Relaxed structures: NaHg2GaS4

Biaxial strain was applied to NaHg2GaS4 in the (001) plane. Positive strain is tensile. Indices refer to the conventional cell of the ordered crystal (I-42m). The atoms and the rest of the lattice relaxed, so that the only stress is the imposed one.

NaHg2GaS4 (I-42m), relaxed in HSE06 (VASP):
{"group": "I-42m", "cell": {"a": 6.081, "c": 10.644}, "sites": [["Ga", "2b", 0, 0, 0.5], ["Hg", "4d", 0, 0.5, 0.25], ["Na", "2a", 0, 0, 0], ["S", "8i", 0.2202, 0.2202, 0.6194]]}

NaHg2GaS4 (I-42m), relaxed in PBEsol (VASP):
{"group": "I-42m", "cell": {"a": 6.079, "c": 10.441}, "sites": [["Ga", "2b", 0, 0, 0.5], ["Hg", "4d", 0, 0.5, 0.25], ["Na", "2a", 0, 0, 0], ["S", "8i", 0.2211, 0.2211, 0.6195]]}

NaHg2GaS4 (I-42m), relaxed in SOGGA (VASP):
{"group": "I-42m", "cell": {"a": 6.07, "c": 10.344}, "sites": [["Ga", "2b", 0, 0, 0.5], ["Hg", "4d", 0, 0.5, 0.25], ["Na", "2a", 0, 0, 0], ["S", "8i", 0.221, 0.221, 0.6198]]}

NaHg2GaS4 (I-42m), relaxed in revTPSS (VASP):
{"group": "I-42m", "cell": {"a": 6.163, "c": 10.493}, "sites": [["Ga", "2b", 0, 0, 0.5], ["Hg", "4d", 0, 0.5, 0.25], ["Na", "2a", 0, 0, 0], ["S", "8i", 0.2199, 0.2199, 0.6186]]}

NaHg2GaS4 (I-42m), +0.75% biaxial strain in the (001) plane, relaxed in HSE06 (VASP):
{"group": "I-42m", "cell": {"a": 6.128, "c": 10.504}, "sites": [["Ga", "2b", 0, 0, 0.5], ["Hg", "4d", 0, 0.5, 0.25], ["Na", "2a", 0, 0, 0], ["S", "8i", 0.2197, 0.2197, 0.6196]]}

NaHg2GaS4 (I-42m), +0.75% biaxial strain in the (001) plane, relaxed in PBEsol (VASP):
{"group": "I-42m", "cell": {"a": 6.124, "c": 10.3}, "sites": [["Ga", "2b", 0, 0, 0.5], ["Hg", "4d", 0, 0.5, 0.25], ["Na", "2a", 0, 0, 0], ["S", "8i", 0.2207, 0.2207, 0.6196]]}

NaHg2GaS4 (I-42m), +0.75% biaxial strain in the (001) plane, relaxed in r2SCAN (VASP):
{"group": "I-42m", "cell": {"a": 6.161, "c": 10.34}, "sites": [["Ga", "2b", 0, 0, 0.5], ["Hg", "4d", 0, 0.5, 0.25], ["Na", "2a", 0, 0, 0], ["S", "8i", 0.2204, 0.2204, 0.6183]]}

NaHg2GaS4 (I-42m), +0.75% biaxial strain in the (001) plane, relaxed in SOGGA (VASP):
{"group": "I-42m", "cell": {"a": 6.115, "c": 10.198}, "sites": [["Ga", "2b", 0, 0, 0.5], ["Hg", "4d", 0, 0.5, 0.25], ["Na", "2a", 0, 0, 0], ["S", "8i", 0.2207, 0.2207, 0.6199]]}

NaHg2GaS4 (I-42m), +1.5% biaxial strain in the (001) plane, relaxed in HSE06 (VASP):
{"group": "I-42m", "cell": {"a": 6.174, "c": 10.369}, "sites": [["Ga", "2b", 0, 0, 0.5], ["Hg", "4d", 0, 0.5, 0.25], ["Na", "2a", 0, 0, 0], ["S", "8i", 0.2192, 0.2192, 0.6198]]}

NaHg2GaS4 (I-42m), +1.5% biaxial strain in the (001) plane, relaxed in PBEsol (VASP):
{"group": "I-42m", "cell": {"a": 6.169, "c": 10.157}, "sites": [["Ga", "2b", 0, 0, 0.5], ["Hg", "4d", 0, 0.5, 0.25], ["Na", "2a", 0, 0, 0], ["S", "8i", 0.2202, 0.2202, 0.6198]]}

NaHg2GaS4 (I-42m), +1.5% biaxial strain in the (001) plane, relaxed in r2SCAN (VASP):
{"group": "I-42m", "cell": {"a": 6.207, "c": 10.192}, "sites": [["Ga", "2b", 0, 0, 0.5], ["Hg", "4d", 0, 0.5, 0.25], ["Na", "2a", 0, 0, 0], ["S", "8i", 0.22, 0.22, 0.6185]]}

NaHg2GaS4 (I-42m), +1.5% biaxial strain in the (001) plane, relaxed in SOGGA (VASP):
{"group": "I-42m", "cell": {"a": 6.16, "c": 10.05}, "sites": [["Ga", "2b", 0, 0, 0.5], ["Hg", "4d", 0, 0.5, 0.25], ["Na", "2a", 0, 0, 0], ["S", "8i", 0.2203, 0.2203, 0.6201]]}

NaHg2GaS4 (I-42m), +2.25% biaxial strain in the (001) plane, relaxed in HSE06 (VASP):
{"group": "I-42m", "cell": {"a": 6.219, "c": 10.233}, "sites": [["Ga", "2b", 0, 0, 0.5], ["Hg", "4d", 0, 0.5, 0.25], ["Na", "2a", 0, 0, 0], ["S", "8i", 0.2187, 0.2187, 0.62]]}

NaHg2GaS4 (I-42m), +2.25% biaxial strain in the (001) plane, relaxed in PBEsol (VASP):
{"group": "I-42m", "cell": {"a": 6.215, "c": 10.011}, "sites": [["Ga", "2b", 0, 0, 0.5], ["Hg", "4d", 0, 0.5, 0.25], ["Na", "2a", 0, 0, 0], ["S", "8i", 0.2198, 0.2198, 0.62]]}

NaHg2GaS4 (I-42m), +2.25% biaxial strain in the (001) plane, relaxed in r2SCAN (VASP):
{"group": "I-42m", "cell": {"a": 6.253, "c": 10.047}, "sites": [["Ga", "2b", 0, 0, 0.5], ["Hg", "4d", 0, 0.5, 0.25], ["Na", "2a", 0, 0, 0], ["S", "8i", 0.2195, 0.2195, 0.6187]]}

NaHg2GaS4 (I-42m), +2.25% biaxial strain in the (001) plane, relaxed in SOGGA (VASP):
{"group": "I-42m", "cell": {"a": 6.206, "c": 9.899}, "sites": [["Ga", "2b", 0, 0, 0.5], ["Hg", "4d", 0, 0.5, 0.25], ["Na", "2a", 0, 0, 0], ["S", "8i", 0.2198, 0.2198, 0.6203]]}

NaHg2GaS4 (I-42m), +2.25% biaxial strain in the (001) plane, relaxed in revTPSS (VASP):
{"group": "I-42m", "cell": {"a": 6.302, "c": 10.041}, "sites": [["Ga", "2b", 0, 0, 0.5], ["Hg", "4d", 0, 0.5, 0.25], ["Na", "2a", 0, 0, 0], ["S", "8i", 0.2186, 0.2186, 0.6192]]}

NaHg2GaS4 (I-42m), +2.25% biaxial strain in the (001) plane, other dimensions held, relaxed in HSE06 (VASP):
{"group": "I-42m", "cell": {"a": 6.219, "c": 10.637}, "sites": [["Ga", "2b", 0, 0, 0.5], ["Hg", "4d", 0, 0.5, 0.25], ["Na", "2a", 0, 0, 0], ["S", "8i", 0.2172, 0.2172, 0.6206]]}

NaHg2GaS4 (I-42m), +2.25% biaxial strain in the (001) plane, other dimensions held, relaxed in PBEsol (VASP):
{"group": "I-42m", "cell": {"a": 6.215, "c": 10.443}, "sites": [["Ga", "2b", 0, 0, 0.5], ["Hg", "4d", 0, 0.5, 0.25], ["Na", "2a", 0, 0, 0], ["S", "8i", 0.2181, 0.2181, 0.6208]]}

NaHg2GaS4 (I-42m), +2.25% biaxial strain in the (001) plane, other dimensions held, relaxed in r2SCAN (VASP):
{"group": "I-42m", "cell": {"a": 6.253, "c": 10.484}, "sites": [["Ga", "2b", 0, 0, 0.5], ["Hg", "4d", 0, 0.5, 0.25], ["Na", "2a", 0, 0, 0], ["S", "8i", 0.2178, 0.2178, 0.6194]]}

NaHg2GaS4 (I-42m), +2.25% biaxial strain in the (001) plane, other dimensions held, relaxed in SOGGA (VASP):
{"group": "I-42m", "cell": {"a": 6.206, "c": 10.345}, "sites": [["Ga", "2b", 0, 0, 0.5], ["Hg", "4d", 0, 0.5, 0.25], ["Na", "2a", 0, 0, 0], ["S", "8i", 0.218, 0.218, 0.6212]]}
